Relaxed structures from a DFT study of interstitial F in amorphous In-Zn oxide (In:Zn = 2:1)

They can include metastable forms and reference structures, such as a clean host or a free molecule. Learned potentials proposed many of the starting structures, and made any amorphous part.

A periodic cell (FIn48O96Zn24, charge -1), relaxed in r2SCAN:
169
Lattice="13.0018 0 0 0 13.0018 0 0 0 13.0018" pbc="T T T"
O 4.455 11.3 0.038
O 3.937 4.029 0.091
O 6.813 5.233 0.113
O 6.817 12.976 0.074
In 8.865 4.765 0.271
O 4.637 7.421 0.341
Zn 12.507 3.839 0.6
Zn 2.638 2.771 0.695
O 7.75 2.907 0.948
O 2.231 6.202 1.094
In 5.679 3.439 1.156
Zn 0.337 6.746 1.286
O 9.742 12.145 1.297
O 4.337 1.685 1.357
Zn 6.034 6.456 1.36
In 2.941 8.261 1.431
O 10.917 3.088 1.555
Zn 10.028 10.237 1.639
O 12.074 10.603 1.676
O 0.057 0.763 1.789
In 10.761 1.067 1.768
O 12.594 5.179 1.911
In 7.739 12.383 1.898
O 4.717 9.492 1.976
Zn 4.529 11.393 2.113
O 9.326 5.186 2.243
O 0.948 8.303 2.407
O 5.03 5.074 2.506
O 7.05 7.544 2.544
O 2.221 3.108 2.638
O 10.275 8.61 2.644
O 3.003 12.39 2.632
O 8.73 1.121 2.761
In 2.922 5.219 2.815
Zn 12.603 12.197 2.871
In 8.396 3.257 3.018
O 5.995 12.345 3.067
Zn 0.553 2.032 3.2
In 11.207 4.539 3.248
In 12.221 9.166 3.199
In 3.364 1.383 3.27
O 6.322 2.906 3.27
O 3.464 7.331 3.304
In 8.929 6.981 3.403
In 5.372 8.241 3.6
O 8.506 11.238 3.709
O 11.328 0.471 3.798
F 0.896 6.066 4.018
Zn 6.112 1.198 4.066
O 0.286 10.898 4.078
O 12.723 3.32 4.419
O 7.851 4.949 4.406
In 1.821 8.006 4.444
In 2.256 11.727 4.441
In 9.383 0 4.457
O 1.575 0.831 4.486
O 9.944 3.188 4.462
In 5.807 4.646 4.461
O 2.923 9.781 4.55
O 10.543 6.006 4.678
O 3.074 4.986 4.908
O 4.46 1.616 4.986
In 6.542 11.434 5.023
O 8.689 8.237 5.05
O 12.777 8.42 5.099
O 5.644 6.787 5.179
Zn 9.305 10.008 5.236
O 7.372 0.465 5.314
O 5.822 9.407 5.312
In 1.134 4.497 5.495
In 11.406 2.267 5.737
O 4.487 11.847 5.725
Zn 11.527 7.097 5.922
O 10.921 10.962 5.893
In 9.231 4.643 5.97
In 12.928 10.356 6.128
O 9.875 0.92 6.274
In 7.129 7.857 6.315
In 3.975 9.871 6.339
O 5.282 4.384 6.447
O 2.795 7.869 6.416
O 7.993 10.886 6.415
In 4.061 6.133 6.454
O 1.524 11.727 6.495
Zn 4.487 0.589 6.625
In 1.425 0.844 6.6
O 1.562 2.94 6.737
O 0.129 5.943 6.73
O 10.969 3.913 7.005
O 8.063 6.04 7.101
O 12.395 0.96 7.246
In 7.933 1.127 7.23
In 10.834 12.395 7.411
O 8.106 3.244 7.528
O 10.702 7.652 7.567
In 1.263 7.352 7.839
O 0.33 9.215 7.801
O 6.002 0.459 7.929
O 3.037 1.066 8.017
O 2.716 5.478 8.045
In 6.48 4.797 8.06
O 7.736 8.635 8.225
O 5.311 6.912 8.287
O 4.672 10.144 8.284
Zn 8.026 10.768 8.275
In 2.763 3.345 8.381
In 12.142 5.005 8.385
O 8.965 12.568 8.383
In 9.067 6.933 8.759
O 11.533 11.131 8.915
O 4.956 3.52 9.028
In 11.636 8.861 9.027
Zn 5.444 11.82 9.032
Zn 12.533 1.897 9.052
O 0.446 3.609 9.221
In 9.071 3.615 9.521
O 10.376 5.296 9.492
O 2.433 8.066 9.476
In 6.101 8.748 9.532
In 5.773 1.727 9.63
O 12.766 6.814 9.579
Zn 3.267 9.805 9.632
O 10.689 2.084 9.707
O 7.679 5.287 9.732
In 3.716 6.41 9.658
Zn 9.461 0.597 9.891
O 7.824 1.86 9.928
O 6.941 10.854 9.9
In 2.639 0.617 10.111
In 0.194 11.457 10.081
O 0.485 0.578 10.187
O 2.312 11.371 10.164
O 10.08 8.08 10.283
O 4.714 0.058 10.407
O 2.763 2.768 10.428
O 12.903 9.431 10.694
O 4.583 9.147 10.919
Zn 1.081 4.01 11.078
O 4.871 5.558 11.053
In 1.125 7.667 11.135
Zn 4.388 3.651 11.181
O 2.114 5.792 11.162
O 7.073 7.906 11.244
Zn 6.732 5.983 11.315
In 11.221 6.298 11.272
O 8.9 12.866 11.528
Zn 11.056 2.651 11.617
O 9.224 3.371 11.728
O 12.056 4.385 11.744
Zn 7.451 11.551 11.679
O 5.725 2.231 11.808
In 8.911 8.576 12.026
In 7.831 1.737 12.176
O 2.587 0.331 12.308
In 2.497 11.148 12.322
O 0.339 11.618 12.279
Zn 10.385 12.073 12.443
O 9.567 6.598 12.522
O 11.316 0.902 12.559
Zn 3.54 5.882 12.623
O 12.571 7.479 12.612
O 10.394 10.056 12.552
In 4.759 0.428 12.674
In 0.446 0.722 12.666
O 0.955 2.789 12.76
O 1.896 9.171 12.763
In 5.558 9.257 12.791
In 12.514 9.672 12.822
O 7.518 10.05 12.951

A periodic cell (FIn48O96Zn24, charge -1), relaxed in HSE06:
169
Lattice="13.0018 0 0 0 13.0018 0 0 0 13.0018" pbc="T T T"
O 3.952 4.015 0.101
O 6.828 5.287 0.078
O 4.395 11.316 0.052
O 6.795 12.935 0.07
In 8.844 4.779 0.257
O 4.626 7.446 0.35
Zn 12.507 3.851 0.628
Zn 2.624 2.795 0.721
O 7.693 2.915 0.943
O 2.246 6.183 1.142
In 5.659 3.438 1.193
Zn 6.036 6.474 1.343
Zn 0.349 6.746 1.299
O 9.705 12.152 1.298
O 4.338 1.674 1.379
In 2.921 8.243 1.461
O 10.958 3.073 1.619
O 12.072 10.564 1.649
Zn 10.022 10.245 1.655
O 0.083 0.757 1.786
In 10.775 1.062 1.763
O 12.558 5.208 1.926
In 7.729 12.488 1.92
O 4.688 9.516 1.997
O 9.315 5.167 2.233
Zn 4.508 11.424 2.155
O 0.965 8.294 2.436
O 5.027 5.086 2.512
O 7.046 7.536 2.559
O 2.215 3.11 2.661
O 10.286 8.613 2.659
O 2.972 12.387 2.679
O 8.748 1.169 2.754
Zn 12.599 12.163 2.827
In 2.93 5.224 2.865
In 8.416 3.286 3.019
O 5.986 12.382 3.063
Zn 0.523 2.02 3.237
In 12.232 9.15 3.191
In 3.328 1.376 3.281
O 6.358 2.96 3.298
In 11.21 4.543 3.274
O 3.475 7.355 3.329
In 8.944 6.983 3.393
In 5.385 8.251 3.599
O 11.307 0.401 3.728
O 8.494 11.272 3.665
F 0.898 6.063 4.044
Zn 6.095 1.259 4.095
O 0.268 10.88 4.065
In 9.386 0.007 4.436
In 5.854 4.712 4.447
O 7.88 5.026 4.42
O 1.561 0.838 4.512
O 9.932 3.224 4.495
O 12.708 3.318 4.476
In 1.825 8.002 4.476
In 2.203 11.729 4.47
O 2.876 9.797 4.622
O 10.549 6.016 4.681
O 3.052 5.008 4.944
O 4.429 1.603 4.978
O 8.7 8.245 5.027
In 6.535 11.47 4.998
O 12.772 8.412 5.09
O 5.643 6.808 5.186
Zn 9.282 10.034 5.215
O 7.384 0.503 5.278
O 5.846 9.427 5.28
In 1.127 4.505 5.537
O 4.511 11.839 5.745
In 11.367 2.337 5.814
O 10.931 10.936 5.913
In 9.231 4.7 5.991
Zn 11.521 7.109 5.955
In 12.921 10.331 6.123
O 9.903 0.904 6.239
In 7.166 7.81 6.281
In 4.02 9.861 6.331
O 5.307 4.398 6.407
O 2.809 7.846 6.424
O 8.026 11.022 6.352
In 4.08 6.131 6.478
O 1.444 11.76 6.492
Zn 4.475 0.587 6.63
In 1.396 0.866 6.615
O 1.577 2.951 6.766
O 0.134 5.938 6.768
O 10.925 3.965 7.056
In 7.951 1.093 7.194
O 8.065 6.042 7.179
O 12.377 1.007 7.261
In 10.868 12.397 7.389
O 8.119 3.186 7.5
O 10.687 7.581 7.628
O 0.34 9.165 7.77
O 6.019 0.464 7.916
In 1.3 7.328 7.858
O 3.013 1.042 8.016
In 6.496 4.7 8.023
O 2.747 5.477 8.076
O 7.76 8.717 8.084
Zn 8.055 10.787 8.206
O 5.306 6.923 8.277
O 4.661 10.138 8.28
In 2.775 3.346 8.392
In 12.088 5.07 8.424
O 9.015 12.584 8.363
In 8.981 6.983 8.893
O 11.597 11.126 8.871
O 4.932 3.463 8.987
In 11.678 8.833 9.006
Zn 5.449 11.824 9.005
Zn 12.534 1.919 9.079
O 0.388 3.653 9.236
In 6.16 8.752 9.44
In 9.088 3.573 9.511
O 2.447 8.068 9.502
In 5.785 1.71 9.621
O 10.324 5.319 9.553
O 12.798 6.815 9.599
O 10.681 2.076 9.734
O 7.601 5.031 9.723
In 3.745 6.437 9.668
Zn 3.326 9.787 9.687
O 6.955 10.859 9.83
Zn 9.439 0.587 9.903
O 7.818 1.835 9.956
In 2.642 0.614 10.111
In 0.218 11.456 10.069
O 0.502 0.568 10.18
O 2.328 11.346 10.204
O 10.213 8.091 10.317
O 4.705 0.056 10.394
O 2.743 2.766 10.419
O 7.491 7.628 10.646
O 12.928 9.442 10.694
O 4.708 9.053 10.891
Zn 1.063 4.037 11.076
O 4.857 5.543 11.055
In 1.14 7.682 11.149
Zn 4.374 3.637 11.18
O 2.119 5.816 11.192
Zn 6.737 5.91 11.234
In 11.237 6.308 11.296
O 8.874 12.852 11.537
Zn 11.041 2.667 11.636
Zn 7.45 11.509 11.639
O 5.703 2.201 11.791
O 9.211 3.348 11.767
O 12.046 4.4 11.779
In 8.916 8.522 11.948
In 7.801 1.738 12.173
O 2.575 0.335 12.311
O 0.302 11.628 12.274
In 2.427 11.174 12.355
O 9.591 6.604 12.549
Zn 10.359 12.083 12.46
O 11.315 0.909 12.579
Zn 3.539 5.873 12.641
O 12.591 7.503 12.623
O 10.332 10.053 12.563
In 4.745 0.437 12.672
In 0.439 0.739 12.67
O 7.41 9.848 12.709
O 0.949 2.796 12.767
O 1.957 9.171 12.769
In 5.393 9.35 12.849
In 12.44 9.672 12.776
